Relaxed surfaces of Na2MnFe2P3O12 (C2/c)

Miller indices refer to the conventional cell with roughly a = 11.8 Å, b = 12.5 Å, c = 6.6 Å, beta = 113.8°. A slab's termination, or an adsorbate's site, needn't be the most stable one. Unless it was free, the lattice is the bulk crystal's, which may come from another functional.

A (110) slab (16 Fe, 8 Mn, 16 Na, 96 O and 24 P atoms), relaxed in r2SCAN+U:
160
Lattice="9.2498 0 0 -3.4361 11.7058 0 0 0 31.235" pbc="T T F"
O 1.789 2.767 7.468
O 4.697 8.619 7.468
O 3.03 5.013 7.578
O 5.937 10.866 7.579
Na -0.909 3.906 7.87
Na 1.998 9.758 7.87
Fe 0.969 0.929 7.96
Fe 3.877 6.782 7.96
P 2.299 3.913 8.362
P 5.206 9.765 8.363
O -0.515 1.914 8.839
O 6.116 3.904 8.782
O 2.391 7.765 8.837
O -0.227 9.757 8.781
O 1.02 4.581 9.002
O 3.927 10.433 9.002
O 2.333 0.427 9.272
O 5.238 6.279 9.274
O 3.187 3.36 9.503
O -1.609 5.804 9.47
O 6.094 9.213 9.505
O 1.298 11.657 9.47
P 6.208 5.166 9.64
P -0.135 11.02 9.639
Mn 4.976 2.307 9.699
Mn -1.366 8.161 9.699
O 6.827 1.315 10.292
P 8.264 1.926 10.284
O 0.484 7.168 10.292
P 1.921 7.779 10.283
Fe 0.032 5.206 10.516
Fe 2.938 11.058 10.517
O 8.177 3.41 10.754
O 1.834 9.263 10.752
O 5.909 4.839 11.126
O -0.435 10.693 11.125
O -0.093 1.153 11.254
O 2.814 7.006 11.253
Na 2.23 1.536 11.48
Na 3.598 4.605 11.473
Na 5.136 7.391 11.479
Na -2.745 10.457 11.474
O 4.499 2.277 11.804
O 1.291 4.504 11.819
O -1.844 8.129 11.804
O 4.198 10.357 11.819
O -1 5.827 12.319
O 1.908 11.681 12.318
Fe 7.123 4.016 12.49
Fe 0.78 9.868 12.489
P 5.277 1.442 12.826
P -1.065 7.294 12.827
O 6.718 2 12.999
O 0.375 7.85 13
P 1.05 4.018 13.26
P 3.957 9.871 13.26
O 1.355 0.08 13.357
Mn 8.728 1.187 13.413
O 4.262 5.933 13.356
Mn 2.385 7.04 13.413
O 2.093 2.91 13.452
O -0.359 3.429 13.494
O 5.001 8.764 13.452
O 2.549 9.282 13.493
O 4.624 1.461 14.225
O 6.116 4.407 14.229
O 1.263 5.227 14.206
O -1.719 7.312 14.225
O -0.228 10.259 14.231
O 4.17 11.081 14.206
P 4.882 5.263 14.578
P -1.461 11.115 14.579
Fe 2.999 2.416 15.124
Fe 5.907 8.27 15.123
O 3.817 4.34 15.23
O -2.527 10.193 15.231
Na -1.224 5.132 15.477
Na 1.682 10.984 15.476
O 2.439 0.456 15.628
O -0.328 1.198 15.608
O 5.346 6.308 15.627
O 2.58 7.051 15.607
Na 6.243 2.375 15.758
Na -0.099 8.228 15.759
O 1.202 3.167 16.005
O 4.109 9.019 16.004
Fe 2.019 5.09 16.111
Fe 4.926 10.943 16.111
P 0.137 2.244 16.657
P 3.043 8.097 16.656
O 6.738 0.194 17.01
O 3.755 2.279 17.029
O 8.153 3.1 17.006
O 0.394 6.046 17.01
O 6.662 8.132 17.029
O 1.81 8.953 17.004
O 5.377 4.078 17.741
O -0.966 9.931 17.742
Mn 2.634 0.467 17.822
O 2.926 4.597 17.783
Mn 5.541 6.32 17.822
O 5.831 10.449 17.783
O 0.756 1.573 17.879
O 3.663 7.427 17.878
P 3.969 3.489 17.975
P -2.374 9.341 17.975
O 7.55 5.507 18.236
O 1.207 11.362 18.235
P 6.084 0.213 18.408
P -0.259 6.065 18.409
Fe 7.146 3.491 18.745
Fe 0.803 9.344 18.746
O 6.019 1.68 18.916
O -0.325 7.532 18.917
O 3.728 3.003 19.416
O 0.52 5.229 19.431
O 6.635 8.855 19.416
O 3.426 11.083 19.431
Na 9.132 0.116 19.756
Na 1.421 2.902 19.762
Na 2.789 5.971 19.755
Na 4.327 8.756 19.761
O 2.205 0.5 19.982
O 5.112 6.353 19.981
O 8.36 2.668 20.109
O 2.017 8.519 20.11
O 6.092 4.097 20.481
O -0.251 9.95 20.483
Fe 4.986 2.301 20.719
Fe -1.356 8.154 20.718
O 4.535 0.339 20.943
O -1.808 6.192 20.942
P 6.004 5.581 20.951
P -0.339 11.433 20.952
Mn 0.042 5.2 21.536
Mn 2.949 11.051 21.536
P 8.061 2.341 21.595
P 1.718 8.193 21.596
O 1.831 4.146 21.731
O 4.738 9.999 21.73
O 6.628 1.703 21.764
O 0.284 7.555 21.765
O -0.22 1.228 21.961
O 2.686 7.079 21.963
O 3.998 2.926 22.233
O -2.344 8.779 22.233
O 5.533 5.593 22.396
O -0.809 11.447 22.398
O 8.152 3.603 22.453
O 1.809 9.455 22.454
P 2.72 3.594 22.873
P 5.627 9.447 22.872
Fe 1.142 0.725 23.275
Fe 4.049 6.578 23.275
Na 5.927 3.601 23.365
Na -0.415 9.454 23.365
O 1.988 2.493 23.657
O 4.895 8.346 23.656
O 3.23 4.74 23.767
O 6.136 10.594 23.767

A (110) slab (16 Fe, 8 Mn, 16 Na, 96 O and 24 P atoms), relaxed in r2SCAN+U with the first 80 atoms held:
160
Lattice="9.2498 0 0 -3.4361 11.7058 0 0 0 31.3808" pbc="T T F"
O 4.426 2.217 11.782
O 1.256 4.466 11.813
O -1.917 8.07 11.782
O 4.163 10.319 11.813
O -1.028 5.812 12.367
O 1.878 11.665 12.367
Fe 7.204 3.987 12.471
Fe 0.861 9.839 12.471
P 5.241 1.445 12.819
P -1.102 7.298 12.819
O 6.69 1.998 12.929
O 0.347 7.851 12.929
P 1.044 4.009 13.257
P 3.95 9.861 13.257
O 1.349 0.097 13.358
Mn 8.689 1.157 13.404
O 4.256 5.95 13.358
Mn 2.346 7.01 13.404
O 2.099 2.922 13.472
O -0.361 3.396 13.492
O 5.006 8.775 13.472
O 2.546 9.249 13.492
O 4.633 1.497 14.236
O 6.123 4.405 14.2
O 1.234 5.224 14.2
O -1.71 7.35 14.236
O -0.22 10.258 14.2
O 4.141 11.077 14.2
P 4.895 5.266 14.565
P -1.448 11.118 14.565
Fe 3.002 2.425 15.138
Fe 5.909 8.278 15.138
O 3.826 4.347 15.221
O -2.517 10.199 15.221
Na -1.234 5.14 15.468
Na 1.672 10.993 15.468
O 2.461 0.45 15.622
O -0.349 1.204 15.613
O 5.368 6.302 15.622
O 2.558 7.057 15.613
Na 6.253 2.367 15.767
Na -0.09 8.22 15.767
O 1.193 3.16 16.014
O 4.099 9.013 16.014
Fe 2.016 5.082 16.097
Fe 4.923 10.934 16.097
P 0.124 2.241 16.67
P 3.031 8.094 16.67
O 6.729 0.157 16.999
O 3.784 2.283 17.035
O 8.145 3.101 17.035
O 0.386 6.009 16.999
O 6.691 8.136 17.035
O 1.802 8.954 17.035
O 5.379 4.111 17.743
O -0.964 9.963 17.743
Mn 2.673 0.497 17.831
O 2.92 4.585 17.763
Mn 5.58 6.35 17.831
O 5.826 10.438 17.763
O 0.762 1.557 17.877
O 3.669 7.41 17.877
P 3.975 3.498 17.978
P -2.368 9.351 17.978
O 7.579 5.509 18.306
O 1.236 11.362 18.306
P 6.12 0.209 18.416
P -0.223 6.062 18.416
Fe 7.064 3.52 18.764
Fe 0.721 9.373 18.764
O 6.047 1.695 18.868
O -0.296 7.548 18.868
O 3.763 3.041 19.422
O -2.58 8.894 19.422
O 0.592 5.29 19.453
O 3.499 11.143 19.453
Na 0 0 19.719
Na 1.453 2.926 19.719
Na 2.907 5.853 19.719
Na 4.36 8.779 19.719
O 1.945 2.634 7.498
O 4.851 8.488 7.498
O 3.124 4.995 7.611
O 6.031 10.848 7.612
Fe 1.039 0.908 8.023
Fe 3.946 6.761 8.023
P 2.363 3.856 8.375
P 5.27 9.709 8.375
O 6.04 3.851 8.844
O -0.303 9.705 8.845
O -0.338 1.78 8.897
O 2.568 7.633 8.897
O 1.086 4.508 8.964
O 3.993 10.361 8.964
O 2.274 0.369 9.311
O 5.181 6.222 9.31
O 3.231 3.329 9.53
O -1.662 5.802 9.535
O 6.137 9.182 9.53
O 1.244 11.655 9.535
Mn 4.99 2.219 9.672
P 6.199 5.092 9.677
Mn -1.353 8.072 9.672
P -0.144 10.946 9.677
O 6.874 1.232 10.217
O 0.531 7.085 10.217
P 8.293 1.853 10.295
P 1.95 7.706 10.295
Fe 0.027 5.103 10.392
Fe 2.934 10.956 10.392
O 8.186 3.346 10.716
O 1.843 9.198 10.716
O 5.905 4.815 11.175
O -0.438 10.669 11.175
O -0.098 1.109 11.313
O 2.808 6.962 11.313
Na 3.598 4.502 11.529
Na -2.744 10.354 11.529
Na 2.228 1.448 11.563
Na 5.135 7.301 11.563
O 2.296 0.577 20.023
O 5.203 6.43 20.023
O 8.352 2.794 20.142
O 2.009 8.647 20.142
O 6.104 4.16 20.58
O -0.239 10.012 20.58
Fe 5.072 2.314 20.666
Fe -1.27 8.167 20.666
P 6.026 5.627 21.016
P -0.317 11.479 21.016
O 4.569 0.33 21.176
O -1.774 6.183 21.176
Mn 0.09 5.142 21.484
Mn 2.997 10.995 21.484
P 8.122 2.339 21.599
P 1.779 8.192 21.599
O -0.107 1.23 21.828
O 6.71 1.691 21.848
O 1.834 4.062 21.808
O 2.8 7.083 21.828
O 0.367 7.544 21.848
O 4.741 9.915 21.808
O 4.051 3.003 22.45
O -0.992 3.554 22.54
O 5.48 5.665 22.468
O -2.292 8.856 22.45
O 1.915 9.407 22.54
O -0.863 11.518 22.468
P 2.711 3.591 22.985
P 5.618 9.444 22.985
Na 6.069 3.626 23.144
Na -0.274 9.479 23.144
Fe 0.981 0.701 23.359
Na 4.104 1.068 23.448
Fe 3.888 6.554 23.359
Na 7.011 6.921 23.448
O 2.048 2.421 23.781
O 4.955 8.273 23.781
O 3.047 4.795 23.904
O 5.954 10.648 23.904
